Relaxed point defects in IrO2 (Pa-3)

Each is one defect in a periodic cell, named by the atoms that it adds and removes. Nearby atoms may have rearranged, and its site needn't be the most stable one. Unless it was free, the lattice is the bulk crystal's, which may come from another functional.

One O vacancy (Ir32O63, net moment 16.3 μB), relaxed in r2SCAN:
95
Lattice="9.768 0 0 0 9.768 0 0 0 9.768" pbc="T T T"
Ir 4.88 0.003 0.009
Ir 7.333 2.439 0.006
Ir 0.009 4.88 0.003
Ir 4.88 4.88 0.008
Ir 2.443 7.333 0.003
Ir 7.324 7.324 0.002
Ir 2.414 2.405 0.07
O 9.057 1.699 0.728
O 8.075 4.141 0.742
O 4.147 6.593 0.74
O 9.035 6.588 0.737
O 3.167 9.047 0.742
O 8.06 9.031 0.735
O 4.13 1.696 0.767
O 3.174 4.131 0.751
O 6.598 1.704 1.709
O 0.767 4.13 1.696
O 5.627 4.146 1.71
O 1.709 6.598 1.704
O 6.59 6.588 1.711
O 5.619 9.036 1.715
O 0.728 9.057 1.699
Ir 7.333 0.003 2.443
Ir 2.405 0.07 2.414
Ir 0.07 2.414 2.405
Ir 4.889 2.442 2.447
Ir 2.447 4.889 2.442
Ir 7.336 4.882 2.445
Ir 0.006 7.333 2.439
Ir 4.883 7.332 2.447
O 9.047 0.742 3.167
O 4.131 0.751 3.174
O 3.155 3.155 3.155
O 8.057 3.181 3.183
O 4.154 5.617 3.178
O 9.047 5.617 3.171
O 3.183 8.057 3.181
O 8.066 8.063 3.177
O 6.593 0.74 4.147
O 1.696 0.767 4.13
O 0.751 3.174 4.131
O 1.71 5.627 4.146
O 6.594 5.621 4.148
O 0.742 8.075 4.141
O 5.617 3.178 4.154
O 5.621 8.067 4.151
Ir 0.003 0.009 4.88
Ir 4.88 0.008 4.88
Ir 2.442 2.447 4.889
Ir 7.332 2.447 4.883
Ir 0.008 4.88 4.88
Ir 4.885 4.885 4.885
Ir 2.445 7.336 4.882
Ir 7.33 7.327 4.884
O 4.146 1.71 5.627
O 9.036 1.715 5.619
O 3.178 4.154 5.617
O 8.067 4.151 5.621
O 4.148 6.594 5.621
O 9.037 6.588 5.617
O 3.171 9.047 5.617
O 8.066 9.035 5.619
O 1.704 1.709 6.598
O 6.588 1.711 6.59
O 0.74 4.147 6.593
O 5.621 4.148 6.594
O 1.711 6.59 6.588
O 6.591 6.591 6.591
O 0.737 9.035 6.588
O 5.617 9.037 6.588
Ir 2.439 0.006 7.333
Ir 7.324 0.002 7.324
Ir 0.003 2.443 7.333
Ir 4.882 2.445 7.336
Ir 2.447 4.883 7.332
Ir 7.327 4.884 7.33
Ir 0.002 7.324 7.324
Ir 4.884 7.33 7.327
O 4.141 0.742 8.075
O 9.031 0.735 8.06
O 3.181 3.183 8.057
O 8.063 3.177 8.066
O 4.151 5.621 8.067
O 9.035 5.619 8.066
O 3.177 8.066 8.063
O 8.061 8.061 8.061
O 6.588 0.737 9.035
O 0.742 3.167 9.047
O 5.617 3.171 9.047
O 1.715 5.619 9.036
O 6.588 5.617 9.037
O 0.735 8.06 9.031
O 5.619 8.066 9.035
O 1.699 0.728 9.057
Ir 9.765 9.765 9.765
